Trigonal Cs3Li3Bi2 from first principles

This crystal was built from Cs3Li3As2 (R-3m; itself a constructed crystal) by replacing As by Bi.

How was it computed?
HSE06: hybrid DFT (our DFT code), gave the structure
G0W0@PBEsol: many-body GW (VASP), at the HSE06 geometry
r2SCAN: meta-GGA DFT (our DFT code), relaxed for itself

Computing times, on virtual CPUs of a shared AMD EPYC server
Method | k-points | One run
HSE06 (our DFT code) | 5×5×5 | 44 s on 4 CPUs
r2SCAN (our DFT code) | 5×5×5 | 39 s on 1 CPU
r2SCAN+D3(BJ)-ATM (our DFT code) | 5×5×5 | 22 s on 1 CPU
SCAN+rVV10 (VASP) | 5×5×5 | not given
DD-r2SCANH (VASP) | 3×3×3 | not given
G0W0@PBEsol (VASP) | 3×3×3 | not given
evGW@r2SCAN (VASP) | 2×2×2 | not given
One run is the wall time to compute the 8-atom cell from scratch, at fixed geometry with those k-points, plus any analysis of its bands, orbitals and charges, which differs between methods. One run of DD-r2SCANH (VASP) leaves out the run for its permittivity.

The G0W0@PBEsol gap is rough, as its basis and k-mesh aren't fully converged. Spin-orbit coupling is left out of the properties listed below, though the crystal holds Bi.

Where are the atoms?
The crystal is trigonal (R-3m). Its primitive cell in POSCAR format:
Cs3Li3Bi2
1.0
3.4408 5.9597 0
-3.4408 5.9597 0
0 -3.9731 8.1472
Li Bi Cs
3 2 3
Direct
0 0 0.5
0.5 0 0.5
0 0.5 0.5
0.2446 0.2446 0.7338
0.7554 0.7554 0.2662
0 0 0
0.4039 0.4039 0.2116
0.5961 0.5961 0.7884

What does the calculation predict?
Method | Band gap (eV) | Formation energy (eV/atom) | Volume per atom (Å³) | Harmonic-mean electron mass (m_e)
HSE06 | 1.17 | −0.504 | 41.77 | n/a
G0W0@PBEsol | 1.41 | n/a | n/a | n/a
r2SCAN | 1.10 | −0.568 | 41.86 | 0.184

In HSE06 the gap is indirect. evGW@r2SCAN tends to overestimate gaps. The self-consistent evGW@r2SCAN in the program VASP gives a band gap of 1.82 eV. LDA in our DFT code disagrees on the volume per atom, giving 37.54 Å³. All-electron WC in the program FLEUR disagrees on the band gap, giving 0.63 eV.

What is known of its stability?
At 0 K, HSE06 finds no imaginary vibration at the zone centre, though the machine-learned potential MACE-MPA-0 finds a vibration that is very soft or unstable.